Relaxed surfaces of BeS (R3m)

Miller indices refer to the conventional cell with roughly a = 3.4 Å, c = 42.4 Å. A slab's termination, or an adsorbate's site, needn't be the most stable one. Unless it was free, the lattice is the bulk crystal's, which may come from another functional.

A (11-20) slab (30 Be and 30 S atoms), relaxed in r2SCAN:
60
Lattice="5.951 0 0 1.9837 14.1332 0 0 0 22.1895" pbc="T T F"
S 5.986 2.077 6.735
S 3.946 4.92 6.727
S 5.993 7.75 6.728
S 3.963 10.591 6.736
S 5.907 13.427 6.692
Be 5.664 0.149 7.202
Be 4.261 2.993 7.183
Be 5.675 5.825 7.184
Be 4.267 8.662 7.187
Be 5.715 11.483 7.163
Be 4.982 14.107 8.443
S 2.978 2.096 8.512
Be 0.978 2.786 8.454
S 1.004 4.918 8.508
Be 3.003 5.618 8.452
S 2.984 7.75 8.507
Be 6.936 8.445 8.452
S 6.961 10.574 8.506
Be 2.997 11.272 8.456
S 2.987 13.391 8.517
S 5.962 2.088 10.228
S 3.973 4.921 10.226
S 5.965 7.75 10.226
S 3.974 10.583 10.228
Be 5.966 11.284 10.249
S 5.955 13.395 10.215
Be 3.973 2.8 10.255
Be 5.964 5.629 10.253
Be 3.974 8.46 10.253
Be 1.995 14.099 10.26
Be 0.997 2.8 11.935
Be 2.988 5.629 11.937
Be 6.949 8.46 11.937
Be 2.99 11.284 11.941
Be 4.971 14.099 11.93
S 2.987 2.088 11.962
S 0.998 4.921 11.963
S 2.989 7.75 11.963
S 6.95 10.583 11.962
S 2.98 13.395 11.974
S 5.954 2.096 13.678
Be 3.954 2.786 13.735
S 3.98 4.918 13.681
Be 5.979 5.618 13.737
S 5.959 7.75 13.682
Be 3.96 8.445 13.738
S 3.986 10.574 13.683
Be 5.972 11.272 13.733
S 5.962 13.391 13.672
Be 2.006 14.107 13.746
Be 2.688 0.149 14.988
Be 1.285 2.993 15.006
Be 2.699 5.825 15.005
Be 1.291 8.662 15.003
Be 2.739 11.483 15.027
S 3.01 2.077 15.454
S 0.97 4.92 15.462
S 3.018 7.75 15.462
S 6.939 10.591 15.454
S 2.932 13.427 15.497

A (10-11) slab (20 Be and 20 S atoms), relaxed in r2SCAN with the first 20 atoms held:
40
Lattice="3.4358 0 0 -1.7179 14.1679 0 0 0 24.2366" pbc="T T F"
S 0 10.723 9.768
Be 0 8.611 9.916
S 0 5.076 10.164
Be 0 2.964 10.313
S 1.718 13.599 10.561
Be 1.718 11.498 10.708
S 1.718 7.969 10.956
Be 1.718 5.857 11.104
S 1.718 2.322 11.352
Be 1.718 0.21 11.5
S 1.718 10.931 12.736
Be 1.718 8.819 12.885
S 1.718 5.284 13.133
Be 1.718 3.173 13.281
S 0 13.808 13.529
Be 0 11.706 13.676
S 0 8.177 13.924
Be 0 6.065 14.072
S 0 2.531 14.32
Be 0 0.418 14.468
S 1.718 10.547 6.711
S 1.718 4.895 7.123
Be 1.718 8.726 7.359
Be 0 11.371 7.55
S 0 13.431 7.506
Be 1.718 3.039 7.759
Be 0 5.605 8.034
S 0 7.76 7.967
S 0 2.11 8.377
Be 1.718 14.048 8.396
S 0 11.104 15.793
Be 0 8.875 15.909
S 0 5.471 16.161
Be 1.718 12.031 16.219
Be 0 3.321 16.295
Be 1.718 6.477 16.598
S 1.718 14.009 16.634
Be 1.718 0.887 17
S 1.718 8.4 16.985
S 1.718 2.78 17.376
